Relaxed point defects in Ga4GeSb2Te (I-42m)

Each is one defect in a periodic cell, named by the atoms that it adds and removes. Nearby atoms may have rearranged, and its site needn't be the most stable one. Unless it was free, the lattice is the bulk crystal's, which may come from another functional.

One Ga vacancy (Ga23Ge6Sb12Te6, charge -3), loosely relaxed in r2SCAN:
47
Lattice="3.0259 -9.0776 -6.0509 3.0259 9.0776 -6.0509 9.0776 -3.0259 6.0509" pbc="T T T"
Sb 6.044 -3.001 -9.068
Ga 7.806 -1.606 -7.615
Ga 4.44 1.744 -7.605
Ga 4.466 -4.426 -7.495
Ge 9.098 -3.009 -6.068
Te 6.055 -0.007 -6.081
Te 6.036 -6.077 -6.004
Te 6.048 6.052 -6.049
Ge 3.294 -8.801 -5.715
Ga 7.685 -4.423 -4.65
Ga 13.834 -4.327 -4.633
Ga 4.389 -1.638 -4.57
Ga 10.492 -1.649 -4.577
Ga 7.707 1.645 -4.606
Ga 4.39 4.431 -4.572
Sb 5.837 -8.945 -3.238
Sb 3.155 -6.275 -3.236
Sb 6.06 3.021 -3.05
Sb 9.031 -6.081 -3.031
Sb 6.025 -3.074 -3.038
Sb 12.12 -3.041 -3.015
Sb 3 -0.022 -2.981
Sb 9.065 -0.017 -3.032
Ga 7.338 -7.568 -1.554
Ga 4.536 -4.768 -1.553
Ga 10.72 -4.709 -1.496
Ga 7.378 -1.388 -1.484
Ga 10.71 1.389 -1.484
Ga 7.447 4.682 -1.503
Ga 4.642 1.44 -1.449
Ga 10.821 -10.834 -1.342
Ga 1.234 -1.291 -1.344
Ge 6.043 -6.067 -0.084
Te 9.093 -9.067 0.009
Ge 12.087 -6.086 0.015
Te 9.067 -3.037 -0.001
Ge 5.999 -0.019 0.019
Ge 12.097 -0.002 -0.009
Te 9.071 3.021 0.017
Ga 7.39 -4.712 1.466
Ga 10.726 -1.373 1.505
Ga 7.421 1.353 1.492
Ga 10.768 -7.488 1.584
Ga 4.606 -1.349 1.59
Sb 9.076 -6.026 3.032
Sb 6.101 -3.014 3.034
Sb 9.063 -0.015 3.07

One Ga vacancy (Ga23Ge6Sb12Te6, charge -2, atomic moments summing to 0.6 μB), loosely relaxed in r2SCAN:
47
Lattice="3.0259 -9.0776 -6.0509 3.0259 9.0776 -6.0509 9.0776 -3.0259 6.0509" pbc="T T T"
Sb 6.036 -3.01 -9.074
Ga 7.766 -1.611 -7.603
Ga 4.44 1.703 -7.59
Ga 4.474 -4.439 -7.492
Ge 9.105 -3.005 -6.071
Te 6.042 -0.022 -6.06
Te 6.026 -6.09 -5.981
Ge 3.022 -3.061 -6.043
Ge 3.289 -8.791 -5.696
Ga 7.68 -4.418 -4.667
Ga 13.827 -4.329 -4.64
Ga 4.379 -1.65 -4.556
Ga 10.493 -1.647 -4.579
Ga 7.701 1.636 -4.602
Ga 4.395 4.428 -4.581
Sb 5.834 -8.938 -3.189
Sb 3.161 -6.284 -3.194
Sb 6.054 3.019 -3.051
Sb 9.038 -6.069 -3.04
Sb 6.033 -3.074 -3.042
Sb 12.113 -3.055 -3.015
Sb 3 -0.02 -2.974
Sb 9.063 -0.023 -3.029
Ga 7.348 -7.519 -1.552
Ga 4.582 -4.765 -1.551
Ga 10.71 -4.709 -1.491
Ga 7.382 -1.399 -1.484
Ga 4.63 1.45 -1.451
Ga 10.705 1.384 -1.484
Ga 7.443 4.679 -1.511
Ga 10.827 -10.827 -1.36
Ga 1.246 -1.279 -1.342
Ge 6.047 -6.064 -0.053
Te 9.092 -9.074 -0.007
Te 3.015 -3.032 -0.018
Te 9.071 -3.036 0.004
Ge 6.007 -0.001 0.004
Ge 12.102 -0.002 -0.011
Te 9.068 3.021 0.016
Ga 10.774 -7.497 1.537
Ga 7.403 -4.698 1.462
Ga 10.738 -1.373 1.506
Ga 4.589 -1.334 1.519
Ga 7.42 1.355 1.491
Sb 9.089 -6.034 3.047
Sb 6.082 -2.994 3.033
Sb 9.07 -0.009 3.069

One interstitial Te atom (Ga24Ge6Sb12Te7, charge -2), loosely relaxed in r2SCAN:
49
Lattice="3.0259 -9.0776 -6.0509 3.0259 9.0776 -6.0509 9.0776 -3.0259 6.0509" pbc="T T T"
Sb 9.077 0.015 -8.97
Sb 6.028 3.068 -8.988
Sb 6.202 -2.916 -8.798
Ga 4.49 -4.534 -7.501
Ga 7.836 -1.576 -7.25
Ga 4.451 1.804 -7.251
Ge 3.159 -3.099 -6.069
Ge 9.174 -3.132 -5.959
Te 12.119 -0.02 -5.971
Te 6.023 6.09 -6.021
Ge 3.104 9.047 -6.001
Te 6.102 -6.124 -5.926
Te 6.13 0.101 -5.906
Ge 9.042 3.077 -5.869
Ga 10.657 -1.859 -4.567
Ga 4.419 -1.587 -4.607
Ga 4.134 4.649 -4.619
Ga 4.389 -7.685 -4.464
Ga 7.684 -4.403 -4.469
Te 12.36 -6.192 -4.364
Ga 14.024 -4.134 -4.219
Ga 7.863 1.908 -4.06
Sb 9.153 -0.264 -3.204
Sb 5.682 3.151 -3.192
Sb 2.968 0.029 -3.069
Sb 6.015 -2.989 -2.98
Sb 8.935 -6.078 -2.871
Sb 12.272 -2.858 -2.804
Ga 11.261 -5.153 -2.025
Ga 10.787 1.21 -1.758
Ga 7.177 4.757 -1.726
Ga 1.393 -1.398 -1.494
Ga 4.62 1.415 -1.508
Ga 4.681 -4.663 -1.4
Ga 7.516 -1.402 -1.441
Te 8.513 2.527 -1.428
Ga 10.668 -10.839 -1.344
Ga 7.333 -7.425 -1.279
Ge 6.039 0.02 -0.092
Te 9.12 -3.031 -0.025
Ge 11.942 0.125 0.057
Ga 10.782 -7.383 1.476
Ga 7.473 -4.532 1.482
Ga 4.667 -1.284 1.469
Ga 10.57 -1.342 1.494
Ga 7.174 1.283 1.643
Sb 9.094 -6.036 2.966
Sb 5.991 -2.963 3.019
Sb 8.945 -0.112 3.166

One interstitial Te atom (Ga24Ge6Sb12Te7, charge -1, atomic moments summing to 0.6 μB), loosely relaxed in r2SCAN:
49
Lattice="3.0259 -9.0776 -6.0509 3.0259 9.0776 -6.0509 9.0776 -3.0259 6.0509" pbc="T T T"
Sb 9.073 0.018 -8.983
Sb 6.026 3.081 -9.008
Sb 6.206 -2.948 -8.796
Ga 4.513 -4.542 -7.454
Ga 7.841 -1.582 -7.277
Ga 4.4 1.841 -7.305
Ge 3.161 -3.096 -6.058
Ge 9.186 -3.107 -5.965
Te 12.115 -0.005 -5.987
Te 6.071 0.076 -5.978
Te 6.021 6.066 -6.035
Ge 3.111 9.042 -5.994
Te 6.13 -6.133 -5.927
Ge 9.032 3.069 -5.923
Ga 10.58 -1.749 -4.557
Ga 4.414 -1.606 -4.57
Ga 4.195 4.585 -4.594
Ga 4.386 -7.683 -4.468
Ga 7.713 -4.405 -4.498
Te 12.449 -6.24 -4.373
Ga 7.665 1.723 -4.399
Ga 14.028 -4.135 -4.213
Sb 9.093 -0.136 -3.153
Sb 2.998 0.045 -3.059
Sb 5.796 3.115 -3.149
Sb 6.055 -2.991 -2.997
Sb 8.97 -6.074 -2.898
Sb 12.233 -2.836 -2.855
Ga 11.214 -5.08 -1.954
Ga 10.744 1.32 -1.718
Ga 7.249 4.791 -1.716
Ga 1.413 -1.381 -1.49
Ga 4.663 1.398 -1.486
Ga 4.691 -4.649 -1.438
Ga 7.508 -1.405 -1.423
Ga 10.669 -10.852 -1.328
Ga 7.353 -7.414 -1.322
Te 8.466 2.555 -1.12
Te 9.126 -3.048 -0.038
Ge 6.041 -0.01 -0.048
Ge 11.922 0.147 0.056
Ga 10.76 -7.379 1.47
Ga 7.458 -4.557 1.464
Ga 10.584 -1.352 1.491
Ga 4.626 -1.311 1.458
Ga 7.188 1.196 1.727
Sb 9.096 -6.003 2.968
Sb 6.019 -2.951 2.994
Sb 8.991 -0.141 3.211

One interstitial Sb atom (Ga24Ge6Sb13Te6, charge +1), loosely relaxed in r2SCAN:
49
Lattice="3.0259 -9.0776 -6.0509 3.0259 9.0776 -6.0509 9.0776 -3.0259 6.0509" pbc="T T T"
Sb 6.148 -3.009 -9.074
Sb 9.043 -0.027 -9.004
Sb 6.053 3.039 -9.044
Ga 4.465 -4.422 -7.581
Ga 4.485 1.581 -7.467
Ga 7.782 -1.746 -7.435
Ge 3.226 -8.861 -6.098
Ge 3.08 -3.028 -6.125
Te 6.119 -6.01 -5.998
Te 6.127 -0.054 -6.016
Te 12.079 0.005 -5.972
Ge 3.094 2.963 -6.026
Te 5.996 6.043 -6.049
Ge 9.181 -3.118 -5.944
Ge 8.95 3.052 -5.901
Ga 4.415 -1.647 -4.6
Ga 4.429 4.393 -4.564
Ga 4.512 -7.576 -4.505
Ga 7.717 -4.423 -4.488
Ga 14.072 -4.131 -4.517
Ga 10.475 -1.644 -4.508
Ga 7.627 1.634 -4.452
Sb 11.821 -6.31 -4.037
Sb 2.99 0.005 -3.097
Sb 6.025 -3.036 -3.018
Sb 12.135 -3.028 -3.002
Sb 9.083 -0.006 -2.983
Sb 6.015 3.03 -2.943
Sb 8.788 -6.122 -2.775
Ga 10.947 1.243 -1.613
Ga 10.688 -4.719 -1.493
Ga 1.393 -1.359 -1.5
Ga 7.427 -1.406 -1.481
Ga 4.562 1.397 -1.5
Ga 7.487 4.678 -1.487
Ga 10.647 -10.687 -1.424
Ga 4.653 -4.662 -1.433
Ga 7.218 -7.511 -1.231
Te 9.763 3.43 -0.539
Ge 5.849 -0.136 -0.131
Te 9.032 -3.052 -0.013
Ga 10.817 -7.423 1.426
Ga 10.673 -1.401 1.41
Ga 7.406 -4.658 1.53
Ga 4.564 -1.393 1.481
Ga 6.837 1.278 1.503
Sb 9.175 -6.047 2.94
Sb 6.023 -2.952 2.998
Sb 9.069 -0.032 3.007

One interstitial Sb atom (Ga24Ge6Sb13Te6, charge +3), relaxed in r2SCAN:
49
Lattice="3.0259 -9.0776 -6.0509 3.0259 9.0776 -6.0509 9.0776 -3.0259 6.0509" pbc="T T T"
Sb 6.137 -3.106 -9.061
Sb 9.079 -0.035 -9.071
Ga 7.719 -1.642 -7.491
Ga 4.499 1.636 -7.519
Ga 4.576 -4.608 -7.355
Ge 9.08 -3.065 -6.067
Te 6.107 0.002 -6.072
Ge 3.06 2.99 -6.101
Te 6.182 -6.172 -5.97
Te 12.098 -0.026 -6.036
Ga 13.948 -4.288 -4.674
Ga 7.704 -4.379 -4.576
Ga 10.422 -1.659 -4.612
Ga 4.462 -1.62 -4.647
Ga 7.744 1.635 -4.591
Ga 4.46 4.342 -4.639
Ga 4.439 -7.7 -4.52
Sb 12.108 -6.056 -3.111
Sb 3.044 -6.04 -3.059
Sb 6.023 -3.052 -3.067
Sb 3.035 -0.031 -3.104
Sb 6.089 3.001 -3.059
Sb 9.019 -6.036 -2.98
Sb 12.109 -2.986 -3.028
Sb 9.092 -0.022 -3.048
Sb 9.063 6.043 -3.022
Ga 7.412 -1.393 -1.558
Ga 4.682 1.346 -1.581
Ga 10.808 1.302 -1.566
Ga 4.666 -4.674 -1.492
Ga 1.436 -1.417 -1.533
Ga 7.405 4.675 -1.509
Ga 10.661 -10.737 -1.448
Ga 7.407 -7.499 -1.425
Ga 10.554 -4.491 -1.305
Ge 5.941 -0.118 -0.119
Ge 0.158 0.098 -0.112
Te 9.163 3.02 -0.127
Ge 6.053 -6.038 -0.025
Ge 12.109 -6.046 -0.041
Te 3.025 -3.04 -0.016
Te 8.963 -2.935 0.09
Ga 10.77 -1.378 1.44
Ga 7.268 1.225 1.386
Ga 10.705 -7.454 1.452
Ga 7.386 -4.696 1.51
Ga 4.634 -1.423 1.487
Sb 9.092 -6.044 2.989
Sb 9.088 -0.065 3.029

One interstitial Sb atom (Ga24Ge6Sb13Te6, charge -1), relaxed in r2SCAN:
49
Lattice="3.0259 -9.0776 -6.0509 3.0259 9.0776 -6.0509 9.0776 -3.0259 6.0509" pbc="T T T"
Sb 6.261 -2.915 -8.965
Sb 9.14 -0.026 -9.037
Ga 4.511 -4.345 -7.594
Ga 4.618 1.456 -7.494
Ga 7.876 -1.617 -7.365
Ge 3.172 2.792 -6.15
Ge 3.139 -9.005 -6.058
Ge 3.124 -3.038 -6.076
Te 5.98 5.94 -6.072
Te 6.11 -6.011 -6.038
Te 6.184 -0.076 -5.959
Ge 9.038 2.993 -5.974
Ge 9.165 -2.965 -5.888
Ga 4.52 -7.684 -4.562
Ga 4.252 4.392 -4.642
Ga 7.702 -4.369 -4.522
Ga 13.956 -4.306 -4.533
Ga 4.408 -1.633 -4.531
Ga 10.538 -1.59 -4.437
Ga 7.675 1.673 -4.435
Sb 5.899 3.094 -3.077
Sb 3.092 -6.098 -3.022
Sb 12.195 -3.068 -3.015
Sb 6.056 -3.001 -2.979
Sb 3.01 0.03 -3.035
Sb 8.982 -6.031 -2.908
Sb 9.146 0.064 -2.917
Sb 9.137 6 -2.949
Ga 11.084 1.285 -1.58
Ga 10.835 -10.666 -1.493
Ga 4.701 -4.699 -1.458
Ga 10.776 -4.7 -1.476
Ga 1.409 -1.381 -1.481
Ga 4.662 1.374 -1.453
Ga 7.236 4.828 -1.538
Ga 7.405 -7.458 -1.362
Ga 7.445 -1.349 -1.416
Te 7.909 2.54 -0.507
Te 9.132 -9.091 0.031
Te 9.075 -3.069 -0.005
Ge 5.841 -0.191 0.049
Sb 10.347 2.408 0.665
Ga 10.85 -7.468 1.425
Ga 10.701 -1.382 1.427
Ga 7.451 -4.721 1.512
Ga 4.573 -1.598 1.526
Ga 7.026 1.225 1.635
Sb 9.228 -6.069 2.936
Sb 9.084 0.105 2.931

One interstitial Sb atom (Ga24Ge6Sb13Te6, charge -3), loosely relaxed in r2SCAN:
49
Lattice="3.0259 -9.0776 -6.0509 3.0259 9.0776 -6.0509 9.0776 -3.0259 6.0509" pbc="T T T"
Ge 6.086 0.03 -11.882
Sb 5.961 -3.07 -8.845
Ga 4.494 1.779 -7.651
Ga 7.704 -1.611 -7.559
Ga 3.605 -5.198 -7.12
Ge 8.97 2.931 -6.211
Ge 3.109 3.083 -6.15
Te 6.078 -6.121 -6.078
Te 6.041 0.055 -6.084
Ge 9.056 -2.94 -6.011
Te 11.941 0.183 -5.798
Ga 7.77 -4.494 -4.596
Ga 4.414 -1.695 -4.635
Ga 7.641 1.679 -4.56
Ga 4.636 -7.781 -4.493
Ga 13.823 -4.462 -4.468
Ga 4.307 4.539 -4.533
Ga 10.404 -1.619 -4.446
Sb 8.693 5.786 -3.415
Sb 3.1 -6.017 -3.212
Sb 9.177 -6.193 -3.08
Sb 6.082 -3.078 -3.085
Sb 3.004 -0.015 -3.134
Sb 6.226 -9.187 -3.002
Sb 12.149 -2.983 -3.024
Sb 9.025 0.063 -2.96
Sb 6.017 3.122 -3.035
Sb 11.952 3.137 -3.005
Ga 4.597 -4.655 -1.552
Ga 10.73 -4.663 -1.554
Ga 1.178 -1.157 -1.572
Ga 4.653 1.397 -1.599
Ga 7.455 -7.437 -1.538
Ga 7.377 -1.389 -1.505
Ga 10.653 1.495 -1.388
Ga 7.413 4.746 -1.408
Ga 11.144 -10.082 -0.688
Te 2.801 -3.01 -0.234
Ge 12.085 -6.054 -0.077
Te 9.058 -3.077 -0.085
Ge 5.961 -0.005 -0.092
Te 9.044 3.202 -0.004
Ga 4.495 -1.482 1.187
Ga 7.321 -4.812 1.301
Ga 10.802 -1.394 1.319
Ga 10.665 -7.219 1.562
Ga 7.312 0.801 1.774
Sb 9.918 0.844 2.336
Sb 7.769 -1.559 2.899

One interstitial Sb atom (Ga24Ge6Sb13Te6, charge +2, atomic moments summing to 0.6 μB), loosely relaxed in r2SCAN:
49
Lattice="3.0259 -9.0776 -6.0509 3.0259 9.0776 -6.0509 9.0776 -3.0259 6.0509" pbc="T T T"
Sb 6.113 -3.112 -9.059
Sb 9.084 -0.059 -9.061
Ga 7.712 -1.672 -7.5
Ga 4.47 1.635 -7.525
Ga 4.626 -4.595 -7.264
Ge 9.1 -3.095 -6.094
Ge 3.056 -3.038 -6.054
Te 6.082 -0.017 -6.079
Te 12.105 -0.055 -6.026
Te 6.238 -6.224 -5.924
Ga 13.851 -4.383 -4.683
Ga 4.431 4.379 -4.666
Ga 7.753 -4.4 -4.558
Ga 10.427 -1.709 -4.603
Ga 4.455 -1.635 -4.597
Ga 7.716 1.635 -4.619
Ga 4.429 -7.743 -4.519
Sb 3.049 -6.06 -3.054
Sb 6.065 -3.051 -3.057
Sb 3.031 0.002 -3.1
Sb 9.089 -0.02 -3.098
Sb 6.054 3.01 -3.11
Sb 12.028 -6.11 -3.032
Sb 12.094 -3.026 -2.999
Sb 9.04 -6.029 -2.904
Ga 7.416 -1.345 -1.558
Ga 10.784 1.344 -1.631
Ga 4.693 1.365 -1.577
Ga 7.405 4.663 -1.583
Ga 10.674 -10.762 -1.454
Ga 4.677 -4.673 -1.505
Ga 1.427 -1.4 -1.543
Ga 7.407 -7.519 -1.413
Ga 10.56 -4.483 -1.167
Te 9.13 3.016 -0.263
Ge 5.97 -0.064 -0.11
Ge 0.108 0.034 -0.076
Ge 12.111 0.01 -0.088
Ge 6.053 -6.04 -0.031
Te 3.043 -3.021 -0.039
Te 8.922 -2.841 0.115
Ga 7.367 1.312 1.325
Ga 10.727 -7.473 1.445
Ga 7.398 -4.679 1.485
Ga 4.659 -1.396 1.463
Ga 10.766 -1.314 1.456
Sb 9.117 -6.033 2.942
Sb 6.042 -3.024 2.996
Sb 9.105 -0.037 3.094

One interstitial Sb atom (Ga24Ge6Sb13Te6, charge -2, atomic moments summing to 0.5 μB), loosely relaxed in r2SCAN:
49
Lattice="3.0259 -9.0776 -6.0509 3.0259 9.0776 -6.0509 9.0776 -3.0259 6.0509" pbc="T T T"
Ge 6.042 0.053 -11.887
Sb 5.996 -3.091 -9.111
Sb 9.175 -0.176 -9.015
Ga 4.448 1.728 -7.713
Ga 7.615 -1.7 -7.502
Ga 3.621 -5.177 -6.959
Ge 8.963 2.939 -6.216
Te 5.999 0.034 -6.102
Te 6.079 -6.148 -6.016
Ge 9.053 -3.016 -6.034
Te 11.909 0.199 -5.759
Ga 4.41 4.52 -4.709
Ga 7.797 -4.548 -4.575
Ga 13.73 -4.465 -4.585
Ga 4.432 -1.685 -4.574
Ga 7.634 1.664 -4.593
Ga 10.358 -1.64 -4.473
Ga 4.587 -7.814 -4.446
Sb 8.762 5.846 -3.453
Sb 3.076 -6.016 -3.197
Sb 6.118 -3.096 -3.076
Sb 12.099 -3.036 -3.066
Sb 3.043 0.015 -3.085
Sb 6.021 3.133 -3.094
Sb 9.167 -6.228 -3.01
Sb 8.984 0.038 -2.987
Sb 11.936 3.177 -3.004
Ga 4.603 -4.658 -1.565
Ga 1.141 -1.087 -1.594
Ga 4.685 1.445 -1.569
Ga 7.408 -7.485 -1.522
Ga 10.728 -4.68 -1.516
Ga 7.37 -1.398 -1.476
Ga 10.624 1.49 -1.458
Ga 7.439 4.75 -1.485
Ga 11.109 -10.025 -0.612
Te 2.853 -2.955 -0.286
Ge 12.182 0.069 -0.193
Te 9.105 -3.033 -0.068
Ge 5.997 0.035 -0.065
Te 8.989 3.14 -0.05
Ge 12.085 -6.019 -0.001
Ga 4.492 -1.426 1.195
Ga 7.351 -4.788 1.251
Ga 10.918 -1.339 1.342
Ga 10.649 -7.199 1.604
Ga 7.349 0.814 1.823
Sb 9.992 0.847 2.53
Sb 7.87 -1.542 2.965

One interstitial Ge atom (Ga24Ge7Sb12Te6, charge +2), relaxed in r2SCAN:
49
Lattice="3.0259 -9.0776 -6.0509 3.0259 9.0776 -6.0509 9.0776 -3.0259 6.0509" pbc="T T T"
Sb 6.108 -3.085 -9.082
Sb 9.082 -0.029 -9.078
Ga 7.709 -1.652 -7.511
Ga 4.469 1.629 -7.533
Ga 4.538 -4.537 -7.415
Ge 9.083 -3.054 -6.069
Te 6.09 -0.007 -6.072
Ge 3.059 2.996 -6.092
Te 6.145 -6.142 -6.01
Te 12.104 -0.024 -6.047
Ga 7.711 -4.397 -4.584
Ga 13.889 -4.336 -4.634
Ga 10.441 -1.666 -4.598
Ga 4.439 -1.637 -4.635
Ga 7.739 1.629 -4.593
Ga 4.453 4.352 -4.618
Ga 4.432 -7.705 -4.542
Sb 3.043 -6.051 -3.055
Ge 12.083 -6.07 -3.08
Sb 6.033 -3.056 -3.071
Sb 3.03 -0.027 -3.092
Sb 6.091 2.999 -3.053
Sb 9.059 -6.048 -3.006
Sb 12.115 -3.027 -3.036
Sb 9.097 -0.02 -3.043
Sb 9.072 6.042 -3.023
Ga 4.683 1.346 -1.561
Ga 10.691 -10.727 -1.47
Ga 7.423 -7.478 -1.451
Ga 4.67 -4.677 -1.493
Ga 1.419 -1.407 -1.52
Ga 7.411 -1.394 -1.547
Ga 10.787 1.33 -1.533
Ga 7.42 4.667 -1.495
Ga 10.607 -4.547 -1.352
Ge 5.98 -0.084 -0.086
Ge 0.105 0.059 -0.079
Te 9.137 3.01 -0.06
Ge 12.107 -6.059 -0.043
Ge 6.059 -6.045 -0.026
Te 3.03 -3.038 -0.013
Te 9.001 -2.965 0.053
Ga 10.757 -1.373 1.448
Ga 7.338 1.284 1.39
Ga 10.715 -7.452 1.46
Ga 7.398 -4.692 1.499
Ga 4.651 -1.414 1.484
Sb 9.09 -6.049 2.994
Sb 9.089 -0.023 3.018

One interstitial Ge atom (Ga24Ge7Sb12Te6, charge -2), relaxed in r2SCAN:
49
Lattice="3.0259 -9.0776 -6.0509 3.0259 9.0776 -6.0509 9.0776 -3.0259 6.0509" pbc="T T T"
Ge 6.045 0.005 -12.052
Sb 6.13 -3.063 -9.097
Sb 9.056 -0.036 -9.001
Ga 3.99 2.022 -7.854
Te 5.418 -0.065 -7.6
Ga 4.451 -4.358 -7.517
Ga 7.79 -1.791 -7.43
Ge 9.125 -3.255 -6.122
Ge 3.158 -2.814 -6.106
Te 6.021 -6.067 -5.986
Ge 9.067 2.953 -5.96
Te 6.063 6.064 -6.017
Ge 3.015 3.052 -5.944
Ge 6.751 -0.58 -5.447
Ga 10.19 -1.552 -4.768
Ga 4.658 -1.563 -4.556
Ga 7.674 1.497 -4.578
Ga 7.686 -4.426 -4.511
Ga 4.483 4.37 -4.538
Ga 4.295 -7.717 -4.407
Ga 13.751 -4.321 -4.427
Sb 11.826 -2.857 -3.254
Sb 2.933 -5.854 -3.089
Sb 9.109 -6.048 -2.993
Sb 3.09 -0.029 -3.01
Sb 6.113 2.967 -3.036
Sb 9.068 6.073 -2.989
Sb 6.032 -3.13 -2.901
Sb 9.133 0.031 -2.939
Ga 7.432 -7.414 -1.466
Ga 10.768 -4.547 -1.526
Ga 7.445 -1.393 -1.466
Ga 1.38 -1.34 -1.457
Ga 7.547 4.529 -1.458
Ga 10.714 -10.705 -1.42
Ga 4.655 -4.762 -1.376
Ga 4.663 1.416 -1.442
Ga 10.787 1.38 -1.381
Te 9.071 -9.017 0.012
Te 9.075 -3.019 0.047
Ge 6.07 0.016 0.007
Te 9.144 3 0.022
Ga 10.783 -7.188 1.373
Ga 7.394 -4.665 1.521
Ga 4.671 -1.322 1.518
Ga 7.458 1.387 1.495
Ga 10.733 -1.404 1.555
Sb 9.076 -6.024 3.048
Sb 9.087 0.007 3.078

One interstitial Ge atom (Ga24Ge7Sb12Te6, charge -4), loosely relaxed in r2SCAN:
49
Lattice="3.0259 -9.0776 -6.0509 3.0259 9.0776 -6.0509 9.0776 -3.0259 6.0509" pbc="T T T"
Ge 6.003 -0.157 -11.916
Sb 9.103 -0.05 -8.988
Sb 6.047 2.978 -9.027
Sb 6.305 -3.06 -8.906
Ga 4.49 -4.41 -7.522
Ga 7.855 -1.72 -7.267
Ga 4.25 2.126 -7.078
Ge 3.135 -2.987 -6.077
Te 6.135 -0.062 -6.11
Te 6.08 -6.107 -5.974
Ge 9.203 -3.229 -5.992
Ge 9.043 3.026 -5.971
Te 12.101 -0.014 -5.882
Ga 4.156 4.317 -4.752
Ga 4.493 -1.587 -4.575
Ga 7.677 1.538 -4.562
Ga 4.383 -7.764 -4.462
Ga 7.714 -4.456 -4.478
Ga 10.55 -1.909 -4.504
Ga 13.772 -4.533 -4.252
Sb 5.866 3.022 -3.284
Sb 9.16 -0.148 -3.149
Sb 6.087 -2.981 -2.96
Sb 3.029 0.052 -3.021
Sb 9.057 -6.055 -2.852
Sb 12.305 -2.875 -2.805
Ga 11.5 0.547 -2.097
Ga 7.204 4.716 -1.762
Ga 4.69 -4.69 -1.489
Ga 10.816 -4.595 -1.469
Ga 1.33 -1.379 -1.47
Ga 4.723 1.446 -1.491
Te 8.885 2.833 -1.459
Ga 7.518 -1.307 -1.438
Ga 7.41 -7.455 -1.348
Ga 10.619 -10.86 -1.224
Te 3.028 -3.017 -0.02
Ge 6.161 0.148 0.014
Te 9.094 -3.01 0.071
Ge 11.075 0.806 0.321
Ge 9.486 2.605 1.01
Ga 4.72 -1.239 1.422
Ga 10.901 -7.361 1.501
Ga 7.418 -4.677 1.577
Ga 10.627 -1.231 1.627
Ga 7.483 1.423 1.706
Sb 9.131 -6.115 3.005
Sb 5.985 -2.92 2.991
Sb 8.933 -0.121 3.331

One interstitial Ge atom (Ga24Ge7Sb12Te6, charge +1, atomic moments summing to 0.6 μB), loosely relaxed in r2SCAN:
49
Lattice="3.0259 -9.0776 -6.0509 3.0259 9.0776 -6.0509 9.0776 -3.0259 6.0509" pbc="T T T"
Sb 6.093 -3.1 -9.077
Sb 9.087 -0.048 -9.07
Ga 7.708 -1.68 -7.519
Ga 4.435 1.615 -7.549
Ga 4.595 -4.544 -7.333
Ge 9.101 -3.087 -6.094
Te 6.071 -0.021 -6.089
Te 6.203 -6.192 -5.961
Te 12.107 -0.052 -6.039
Ga 4.435 4.387 -4.651
Ga 7.752 -4.406 -4.558
Ga 13.79 -4.433 -4.631
Ga 4.423 -1.65 -4.614
Ga 10.438 -1.708 -4.595
Ga 7.713 1.631 -4.618
Ga 4.423 -7.746 -4.541
Sb 3.041 -6.07 -3.058
Sb 6.064 -3.037 -3.06
Sb 3.035 0.008 -3.09
Sb 9.094 -0.019 -3.09
Sb 6.062 3.011 -3.096
Ge 11.984 -6.141 -2.99
Sb 12.084 -3.073 -3.013
Sb 9.079 -6.034 -2.933
Ga 10.787 1.353 -1.61
Ga 7.433 4.657 -1.557
Ga 10.703 -10.767 -1.459
Ga 4.684 -4.679 -1.515
Ga 1.415 -1.388 -1.529
Ga 7.412 -1.334 -1.536
Ga 4.702 1.365 -1.547
Ga 7.425 -7.491 -1.442
Ga 10.592 -4.524 -1.224
Te 9.132 3.003 -0.185
Ge 6.015 -0.022 -0.063
Ge 12.121 0.004 -0.078
Ge 12.122 -6.077 -0.048
Ge 6.056 -6.048 -0.035
Te 3.056 -3.019 -0.042
Ge 0.059 -0.012 -0.034
Te 8.95 -2.858 0.079
Ga 10.734 -7.466 1.433
Ga 7.417 1.359 1.381
Ga 7.41 -4.67 1.465
Ga 4.675 -1.386 1.46
Ga 10.75 -1.305 1.47
Sb 9.118 -6.033 2.941
Sb 6.055 -3.026 2.994
Sb 9.095 -0.005 3.094

One interstitial Ge atom (Ga24Ge7Sb12Te6, charge -1, atomic moments summing to 0.6 μB), loosely relaxed in r2SCAN:
49
Lattice="3.0259 -9.0776 -6.0509 3.0259 9.0776 -6.0509 9.0776 -3.0259 6.0509" pbc="T T T"
Ge 6.053 0.01 -12.067
Sb 6.147 -3.112 -9.116
Sb 9.089 -0.006 -9.043
Ga 4.047 2.038 -7.882
Te 5.381 -0.17 -7.624
Ga 4.451 -4.374 -7.522
Ga 7.744 -1.685 -7.489
Ge 3.145 -2.851 -6.1
Te 6.049 -6.055 -6
Ge 9.061 -3.103 -6.033
Ge 9.067 2.954 -5.958
Ge 2.992 3.055 -5.984
Te 6.057 6.062 -6.016
Ge 6.629 -0.506 -5.387
Ga 10.293 -1.493 -4.708
Ga 4.494 4.331 -4.576
Ga 4.342 -7.701 -4.469
Ga 7.685 -4.427 -4.486
Ga 13.771 -4.378 -4.488
Ga 4.615 -1.645 -4.504
Ga 7.715 1.515 -4.536
Sb 11.876 -2.926 -3.239
Sb 2.983 -5.867 -3.112
Sb 9.115 -6.063 -2.994
Sb 3.098 -0.036 -3.009
Sb 6.103 2.969 -3.027
Sb 9.064 6.071 -2.983
Sb 6.038 -3.153 -2.866
Sb 9.147 0.034 -2.907
Ga 7.431 -7.404 -1.465
Ga 10.749 -4.578 -1.506
Ga 7.454 -1.404 -1.454
Ga 1.387 -1.345 -1.462
Ga 7.434 4.638 -1.461
Ga 10.722 -10.702 -1.436
Ga 4.674 1.401 -1.443
Ga 10.755 1.444 -1.364
Ga 4.636 -4.76 -1.347
Te 9.09 -9.009 -0.002
Te 9.071 -3.042 0.05
Ge 6.079 0.009 0.006
Te 9.077 3.05 0.018
Ga 10.773 -7.221 1.38
Ga 7.393 -4.68 1.536
Ga 10.748 -1.434 1.524
Ga 4.69 -1.347 1.503
Ga 7.466 1.372 1.498
Sb 9.083 -6.026 3.05
Sb 9.113 -0.008 3.057
